Relaxed surfaces of AlSbHf2Ni2 (I-42d)

Miller indices refer to the conventional cell with roughly a = 6.0 Å, c = 12.0 Å. A slab's termination, or an adsorbate's site, needn't be the most stable one. Unless it was free, the lattice is the bulk crystal's, which may come from another functional.

A (112) slab (6 Al, 12 Hf, 12 Ni and 6 Sb atoms), relaxed in r2SCAN with the first 12 atoms held:
36
Lattice="7.3292 0 0 0 8.4629 0 0 0 23.6815" pbc="T T F"
Hf 0.062 0 11.043
Hf 3.727 2.116 11.043
Hf 7.267 4.231 10.955
Hf 3.602 6.347 10.955
Ni 4.878 0.014 11.874
Ni 1.214 2.102 11.874
Ni 4.894 4.218 11.851
Ni 1.23 6.361 11.851
Al 2.443 0 12.726
Al 6.108 2.116 12.726
Sb 2.443 4.231 12.726
Sb 6.108 6.347 12.726
Hf 6.059 2.195 7.594
Hf 2.484 4.294 7.636
Hf 6.149 6.284 7.636
Hf 2.394 8.384 7.594
Ni 3.676 2.139 8.362
Ni 7.319 4.25 8.38
Ni 3.654 6.329 8.38
Ni 0.012 8.44 8.362
Sb 4.902 0.004 9.258
Sb 1.237 2.111 9.258
Al 4.866 4.236 9.288
Al 1.202 6.343 9.288
Hf 4.858 0.035 14.445
Hf 1.193 2.081 14.445
Hf 4.915 4.184 14.487
Hf 1.25 6.394 14.487
Ni 6.14 2.139 15.324
Ni 2.415 4.258 15.29
Ni 6.079 6.321 15.29
Ni 2.475 8.44 15.324
Al 0.028 4.27 15.876
Al 3.692 6.309 15.876
Sb 3.642 2.134 16.134
Sb 7.307 8.444 16.134

A (101) slab (8 Al, 16 Hf, 16 Ni and 8 Sb atoms), relaxed in r2SCAN:
48
Lattice="5.9842 0 0 0 13.3813 0 0 0 25.7048" pbc="T T F"
Ni 1.487 9.971 7.713
Sb 0.15 1.343 8.042
Sb 3.12 7.955 7.976
Hf 3.132 1.552 8.439
Hf 0.04 8.122 8.398
Ni 1.448 6.021 8.958
Ni 4.458 12.775 8.97
Hf 5.863 3.998 9.492
Hf 2.972 10.739 9.544
Al 5.95 10.784 9.459
Al 2.891 4.076 9.553
Ni 1.522 2.007 10.228
Ni 4.512 8.693 10.21
Hf 2.966 6.657 10.771
Hf 5.972 13.335 10.789
Al 5.947 6.626 10.852
Al 2.963 13.353 10.867
Ni 4.482 4.696 11.488
Ni 1.511 11.393 11.5
Hf 0.008 9.302 12.123
Hf 2.989 2.61 12.159
Sb 5.972 2.681 12.198
Sb 2.99 9.375 12.205
Ni 1.461 7.359 12.845
Ni 4.453 0.67 12.86
Sb 2.98 5.348 13.506
Hf 5.981 5.419 13.545
Sb 5.982 12.035 13.5
Hf 3 12.108 13.582
Ni 1.49 3.333 14.217
Ni 4.503 10.018 14.205
Al 5.955 8.058 14.838
Al 2.955 1.403 14.853
Hf 5.958 1.372 14.934
Hf 2.979 8.075 14.916
Ni 4.514 6.022 15.476
Ni 1.52 12.718 15.495
Hf 2.871 4.031 16.213
Al 5.883 3.953 16.152
Al 2.958 10.627 16.245
Hf 5.964 10.672 16.161
Ni 4.44 2.009 16.747
Ni 1.465 8.636 16.735
Hf 0.139 6.477 17.266
Hf 3.032 13.289 17.307
Sb 0.128 0.074 17.729
Sb 3.142 6.686 17.663
Ni 4.479 11.44 17.992

A (110) slab (6 Al, 12 Hf, 12 Ni and 6 Sb atoms), relaxed in r2SCAN:
36
Lattice="7.3292 0 0 -2.4432 6.91 0 0 0 25.6062" pbc="T T F"
Sb 1.237 6.892 7.302
Hf 3.61 5.134 7.505
Hf 1.303 1.781 7.633
Ni -1.24 6.026 7.643
Ni 3.644 2.637 7.685
Al 5.924 3.564 7.724
Ni 0.038 2.596 9.578
Hf 0.101 5.185 9.61
Ni 2.465 6.001 9.632
Sb 4.876 6.903 9.624
Hf 4.802 1.686 9.658
Al 2.478 3.467 9.664
Hf 1.3 1.681 11.73
Sb -1.211 3.452 11.722
Hf 3.619 5.212 11.748
Ni 3.666 2.566 11.755
Ni -1.201 6.059 11.757
Al 1.233 6.896 11.776
Ni 2.464 6.059 13.849
Al -2.432 6.896 13.831
Hf 4.965 1.681 13.876
Ni 0.002 2.566 13.851
Sb 2.454 3.452 13.884
Hf -0.045 5.212 13.858
Hf 1.138 1.686 15.949
Al -1.186 3.467 15.943
Ni 3.703 2.596 16.028
Hf 3.765 5.185 15.996
Ni -1.2 6.001 15.975
Sb 1.211 6.903 15.982
Ni -0.021 2.637 17.921
Al 2.259 3.564 17.882
Hf 4.968 1.781 17.973
Ni 2.424 6.026 17.963
Hf -0.055 5.134 18.101
Sb -2.427 6.892 18.304

A (100) slab (8 Al, 16 Hf, 16 Ni and 8 Sb atoms), relaxed in r2SCAN:
48
Lattice="5.9842 0 0 0 11.9686 0 0 0 26.9683" pbc="T T F"
Ni 1.478 7.454 7.733
Ni 4.601 10.408 7.736
Sb 2.975 0.055 8.834
Sb 0.002 3.004 8.862
Al 2.915 5.997 9.009
Hf 5.858 5.978 9.013
Al 0.04 8.942 8.975
Hf 3.038 8.918 9.029
Hf 2.99 3.102 9.115
Hf 0.042 11.943 9.113
Ni 4.473 1.511 10.523
Ni 1.505 4.477 10.529
Ni 4.49 7.469 10.504
Ni 1.486 10.486 10.512
Al 0.006 0.006 12.013
Hf 3.001 0.076 11.95
Hf 5.978 2.923 11.963
Al 2.986 2.993 12.021
Hf 2.983 5.908 11.999
Sb 5.978 5.985 12.007
Sb 2.996 8.977 12.006
Hf 0.005 9.052 11.978
Ni 1.5 1.499 13.447
Ni 4.461 4.489 13.487
Ni 1.492 7.483 13.522
Ni 4.515 10.473 13.481
Al 0.006 8.978 14.948
Sb 2.998 0.001 14.961
Sb 5.98 2.992 14.962
Hf 2.987 3.068 14.99
Al 2.986 5.99 14.955
Hf 5.975 6.061 15.018
Hf 2.998 8.908 15.005
Hf 0.009 11.892 14.969
Ni 4.503 7.496 16.445
Ni 1.487 10.462 16.44
Ni 4.486 1.485 16.464
Ni 1.506 4.502 16.456
Hf 5.938 2.934 17.94
Hf 2.95 5.959 17.855
Hf 0.002 9.086 17.854
Al 0.077 0.012 17.959
Al 2.952 2.957 17.994
Hf 3.118 11.962 17.955
Sb 0.017 6.039 18.135
Sb 2.99 8.988 18.106
Ni 1.514 1.47 19.235
Ni 4.376 4.424 19.232

A (103) slab (16 Al, 32 Hf, 32 Ni and 16 Sb atoms), relaxed in r2SCAN:
96
Lattice="5.9842 0 0 0 21.5763 0 0 0 28.2779" pbc="T T F"
Ni 4.554 9.737 7.621
Al 3.004 0.854 8.01
Al 5.888 11.646 7.998
Hf 2.997 11.684 8.046
Hf 0.142 0.751 8.124
Ni 1.478 2.835 8.471
Ni 4.443 13.657 8.488
Sb 3.024 5.009 8.605
Sb 5.979 15.812 8.606
Hf 5.951 4.95 8.869
Hf 2.921 15.748 8.857
Ni 1.436 7.001 9.269
Ni 4.395 17.804 9.267
Sb 2.96 9.072 9.498
Sb 5.939 19.844 9.518
Hf 2.914 19.94 9.536
Hf 5.969 9.103 9.571
Ni 4.519 0.434 10.011
Ni 1.513 11.237 9.974
Al 0.015 2.469 10.422
Hf 3.015 2.495 10.361
Hf 0.031 13.29 10.351
Al 3.007 13.279 10.432
Ni 4.554 4.559 10.838
Ni 1.542 15.362 10.838
Al 5.973 6.632 11.23
Al 2.96 17.445 11.214
Hf 2.991 6.667 11.26
Hf 5.966 17.462 11.266
Ni 4.497 8.694 11.653
Ni 1.51 19.484 11.661
Hf 0.012 0.023 12.131
Sb 3.002 0.01 12.08
Sb 0 10.807 12.073
Hf 2.995 10.813 12.104
Ni 1.489 2.07 12.491
Ni 4.471 12.866 12.484
Hf 0.023 4.1 12.834
Hf 3.002 14.902 12.833
Sb 3.007 4.156 12.913
Sb 0.001 14.945 12.91
Ni 1.506 6.241 13.286
Ni 4.486 17.031 13.287
Hf 0.016 8.256 13.647
Al 3.003 8.295 13.711
Hf 3.001 19.044 13.653
Al 0.006 19.08 13.726
Ni 1.527 10.376 14.13
Ni 4.519 21.159 14.148
Al 0.011 1.664 14.567
Hf 3.008 1.703 14.631
Hf 0.009 12.491 14.624
Al 2.998 12.455 14.552
Ni 4.498 3.718 14.992
Ni 1.494 14.504 14.991
Sb 0.015 5.803 15.365
Hf 3.015 5.859 15.444
Hf 0.01 16.633 15.445
Sb 2.994 16.59 15.368
Ni 4.481 7.889 15.787
Ni 1.478 18.669 15.794
Hf 3.004 9.936 16.147
Sb 0.01 9.949 16.198
Hf 0.002 20.722 16.174
Sb 2.992 20.728 16.205
Ni 1.505 1.264 16.625
Ni 4.502 12.051 16.617
Al 2.981 3.327 17.048
Hf 5.983 3.292 17.017
Hf 2.974 14.073 17.012
Al 5.952 14.091 17.064
Ni 1.562 5.4 17.44
Ni 4.534 16.173 17.44
Al 0.015 18.256 17.846
Hf 0.023 7.464 17.916
Al 3.007 7.49 17.856
Hf 3.023 18.245 17.927
Ni 1.527 9.525 18.267
Ni 4.505 20.298 18.304
Hf 2.977 0.856 18.707
Hf 5.906 11.595 18.742
Sb 5.952 0.887 18.78
Sb 2.947 11.691 18.76
Ni 4.428 2.958 19.009
Ni 1.403 13.731 19.011
Hf 2.959 5.009 19.409
Hf 5.913 15.787 19.421
Sb 0.032 4.95 19.673
Sb 2.987 15.723 19.672
Ni 4.47 7.124 19.807
Ni 1.451 17.878 19.79
Hf 3.134 9.208 20.154
Hf 0.005 19.851 20.232
Al 0.012 9.105 20.268
Al 2.896 19.889 20.28
Ni 1.562 0.222 20.657

A (102) slab (10 Al, 20 Hf, 20 Ni and 10 Sb atoms), relaxed in r2SCAN:
60
Lattice="5.9842 0 0 0 16.926 0 0 0 23.5708" pbc="T T F"
Sb 3.041 10.59 7.383
Sb 3.031 14.866 7.353
Hf 0.046 2.121 7.491
Hf 5.968 6.405 7.586
Hf 5.98 14.773 7.627
Ni 1.473 0.052 7.678
Al 2.807 2.109 7.73
Ni 1.46 4.216 7.726
Al 2.783 6.294 7.706
Ni 1.471 8.414 7.697
Hf 5.979 10.575 7.688
Ni 1.469 12.709 7.68
Ni 4.495 2.108 9.609
Ni 4.52 6.367 9.62
Hf 3.047 8.454 9.59
Sb 0 0.028 9.689
Hf 3.011 4.178 9.673
Sb 5.978 4.242 9.705
Al 0.04 8.434 9.673
Ni 4.556 10.588 9.672
Al 0.006 12.688 9.668
Hf 2.999 12.766 9.662
Ni 4.535 14.788 9.69
Hf 3.001 16.907 9.717
Hf 0.023 10.522 11.727
Ni 1.507 12.706 11.74
Hf 0.027 14.757 11.736
Ni 1.528 0 11.785
Al 3.01 2.113 11.778
Hf 0.027 2.169 11.835
Ni 1.507 4.22 11.831
Hf 0.023 6.404 11.844
Sb 3.009 6.35 11.791
Ni 1.502 8.463 11.785
Sb 3.009 10.576 11.78
Al 3.01 14.813 11.792
Hf 3.001 0.019 13.854
Ni 4.535 2.138 13.881
Al 0.006 4.238 13.903
Hf 2.999 4.16 13.909
Ni 4.556 6.338 13.898
Al 0.04 8.492 13.898
Hf 3.011 12.748 13.898
Sb 5.978 12.684 13.865
Sb 0 16.898 13.882
Hf 3.047 8.472 13.981
Ni 4.52 10.559 13.95
Ni 4.495 14.818 13.962
Ni 1.46 12.71 15.845
Al 2.807 14.817 15.841
Hf 5.98 2.153 15.944
Ni 1.469 4.217 15.891
Hf 5.979 6.351 15.883
Ni 1.471 8.512 15.873
Al 2.783 10.632 15.865
Ni 1.473 16.874 15.893
Hf 5.968 10.521 15.985
Hf 0.046 14.805 16.08
Sb 3.031 2.06 16.218
Sb 3.041 6.336 16.188

A (111) slab (12 Al, 24 Hf, 24 Ni and 12 Sb atoms), relaxed in r2SCAN with the first 28 atoms held:
72
Lattice="8.4629 0 0 -4.2314 12.6946 0 0 0 26.9938" pbc="T T F"
Hf 4.231 1.339 11.489
Hf 0 1.482 11.54
Al -2.116 7.758 11.515
Sb 2.116 7.758 11.515
Ni 2.102 2.826 12.001
Ni 6.361 2.817 12.027
Al 0 4.232 12.512
Sb 4.231 4.232 12.512
Hf -2.116 10.507 12.487
Hf 2.116 10.651 12.538
Ni 0.014 11.994 12.998
Ni 4.218 11.985 13.024
Sb 2.116 0.705 13.51
Al 6.347 0.705 13.51
Hf 0 6.981 13.484
Hf 4.231 7.125 13.535
Ni -2.13 8.468 13.995
Ni 2.13 8.459 14.021
Hf 6.347 3.455 14.482
Hf 2.116 3.598 14.532
Sb 0 9.874 14.507
Al 4.231 9.874 14.507
Ni 0.014 4.942 14.993
Ni 4.218 4.932 15.019
Hf 4.231 0.072 15.53
Sb -2.116 6.347 15.504
Al 2.116 6.347 15.504
Hf 4.231 12.623 15.479
Hf 4.163 2.728 7.573
Hf 0.072 2.744 7.697
Ni 6.305 4.11 8.145
Ni 2.154 4.056 8.164
Sb -0.009 5.696 8.343
Hf 2.037 11.899 8.58
Hf -2.056 12.012 8.602
Al 4.216 5.312 8.656
Ni 4.216 0.638 9.016
Ni 0.019 0.666 9.013
Sb 6.335 2.051 9.537
Hf 4.309 8.44 9.539
Hf -0.062 8.51 9.497
Al 2.137 2.054 9.576
Ni -2.098 9.851 9.999
Ni 2.094 9.858 9.99
Hf 2.04 4.865 10.513
Hf 6.402 4.993 10.525
Al -0.005 11.247 10.544
Sb 4.228 11.272 10.515
Ni -0.027 6.382 11.01
Ni 4.255 6.376 10.952
Ni 2.138 1.418 16.047
Ni 6.321 1.414 15.983
Sb -0.012 2.779 16.471
Al 4.246 2.83 16.466
Hf -2.16 9.19 16.534
Hf 2.149 9.155 16.509
Ni -0.052 10.558 16.983
Ni 4.266 10.591 16.989
Al -2.098 11.878 17.262
Hf 4.183 5.605 17.479
Hf 0.052 5.652 17.532
Sb 2.083 11.945 17.637
Ni -2.091 6.978 17.973
Ni 2.096 7.072 17.994
Al -0.029 8.394 18.193
Hf 6.282 2.033 18.436
Hf 2.172 2.122 18.406
Sb 4.247 8.416 18.453
Ni 4.254 3.5 18.819
Ni -0.045 3.481 18.857
Al 6.358 4.779 19.176
Sb 2.115 4.825 19.489

A (213) slab (10 Al, 20 Hf, 20 Ni and 10 Sb atoms), relaxed in r2SCAN with the first 22 atoms held:
60
Lattice="7.3292 0 0 2.443 13.1561 0 0 0 26.0699" pbc="T T F"
Ni 8.543 8.603 11.076
Al 2.443 6.351 11.347
Hf 3.602 12.941 11.304
Ni 4.894 10.651 11.61
Hf 4.949 1.803 11.945
Al 6.108 8.393 11.902
Ni 8.559 12.719 12.173
Hf 1.284 3.844 12.501
Sb 2.443 10.434 12.458
Ni 2.435 1.598 12.75
Hf 4.824 5.909 12.971
Sb 6.108 12.476 13.014
Ni 6.1 3.613 13.299
Hf 8.489 7.951 13.527
Al 7.329 1.361 13.569
Ni 2.451 5.66 13.833
Al 3.665 3.402 14.125
Hf 4.949 9.969 14.167
Ni 6.116 7.728 14.396
Sb 7.329 5.444 14.681
Hf 8.613 12.01 14.723
Ni 2.435 9.764 14.973
Hf 2.508 11.909 7.692
Ni 3.716 9.586 7.912
Sb 4.953 7.245 7.961
Hf 3.67 0.691 8.125
Ni 7.371 11.707 8.416
Sb 8.527 9.333 8.451
Hf 7.277 2.69 8.588
Ni 1.204 0.506 8.87
Hf 3.625 4.88 9.095
Al 4.943 11.36 9.115
Ni 4.9 2.508 9.378
Hf 7.392 6.842 9.65
Al 6.072 0.286 9.718
Ni 1.236 4.57 9.928
Sb 2.461 2.324 10.248
Hf 3.731 8.816 10.238
Ni 4.891 6.57 10.555
Sb 6.13 4.327 10.78
Hf 7.284 10.889 10.762
Hf 2.418 0.923 15.243
Sb 3.655 7.49 15.2
Ni 6.115 11.744 15.495
Al 7.405 9.523 15.742
Hf 6.051 2.88 15.788
Ni 7.35 0.644 16.08
Al 3.649 11.613 16.289
Hf 2.484 4.97 16.376
Ni 3.665 2.752 16.644
Hf 6.129 7.152 16.968
Sb 4.853 0.378 17.074
Ni 7.303 4.856 17.146
Sb 1.189 2.562 17.41
Hf 2.539 9.194 17.397
Ni 3.636 6.804 17.627
Al 4.936 4.674 17.729
Hf 5.95 10.948 17.714
Ni 7.455 8.885 18.12
Al 1.289 6.716 18.329
